Relaxed structures: CoAl(110) on LiCl(110) (rock salt structure)

The metal film is strained to fit the substrate, and the learned potential PET-MAD placed it. DFT then relaxed the substrate's upper half and the film's two nearest planes, with the rest of the film rigid.

The substrate's slab alone (10 Cl and 10 Li atoms), relaxed in r2SCAN+rVV10:
20
Lattice="0 5.0798 0 -7.184 0 0 0 0 26.5394" pbc="T T F"
Cl -3.6 2.537 5.5
Cl -0.008 2.537 5.5
Li -3.597 5.066 5.786
Li -0.005 5.066 5.786
Li -5.405 2.533 7.188
Li -1.813 2.533 7.188
Cl -5.394 5.078 7.337
Cl -1.802 5.078 7.337
Li -3.592 0 9.146
Li 0 0 9.146
Cl -3.592 2.54 9.146
Cl 0 2.54 9.146
Cl -5.391 0.003 10.928
Cl -1.799 0.004 10.951
Li -1.796 2.544 11.042
Li -5.387 2.544 11.101
Li -3.586 0.088 12.482
Li -0.013 5.004 12.48
Cl -3.581 2.542 12.728
Cl -0.016 2.552 12.732

The substrate's slab alone (10 Cl and 10 Li atoms), relaxed in r2SCAN+rVV10:
20
Lattice="0 5.0798 0 -7.184 0 0 0 0 26.5394" pbc="T T F"
Cl -3.6 2.537 5.5
Cl -0.008 2.537 5.5
Li -3.597 5.066 5.786
Li -0.005 5.066 5.786
Li -5.405 2.533 7.188
Li -1.813 2.533 7.188
Cl -5.394 5.078 7.337
Cl -1.802 5.078 7.337
Li -3.592 0 9.146
Li 0 0 9.146
Cl -3.592 2.54 9.146
Cl 0 2.54 9.146
Cl -5.391 0.001 10.953
Cl -1.799 0.001 10.953
Li -5.407 2.536 11.1
Li -1.815 2.536 11.1
Li -3.599 5.041 12.503
Li -0.007 5.041 12.503
Cl -3.608 2.545 12.787
Cl -0.016 2.545 12.787

The strained film alone (12 Al and 12 Co atoms), relaxed in r2SCAN+rVV10:
24
Lattice="0 5.0798 0 -7.184 0 0 0 0 26.5394" pbc="T T F"
Al -0.74 1.545 15.062
Al -5.529 3.238 15.062
Al -3.134 4.931 15.062
Co -5.529 0.695 15.187
Co -3.134 2.389 15.187
Co -0.739 4.082 15.187
Co -1.938 0.696 17.093
Al -4.333 1.543 17.056
Co -6.727 2.39 17.093
Al -1.938 3.236 17.056
Co -4.333 4.083 17.093
Al -6.728 4.93 17.056
Co -5.53 0.696 19.017
Al -0.741 1.542 19.017
Co -3.135 2.389 19.017
Al -5.53 3.236 19.017
Co -0.741 4.082 19.017
Al -3.135 4.929 19.017
Co -1.938 0.696 21.01
Al -4.333 1.542 21.01
Co -6.727 2.389 21.01
Al -1.938 3.236 21.01
Co -4.333 4.082 21.01
Al -6.727 4.929 21.01
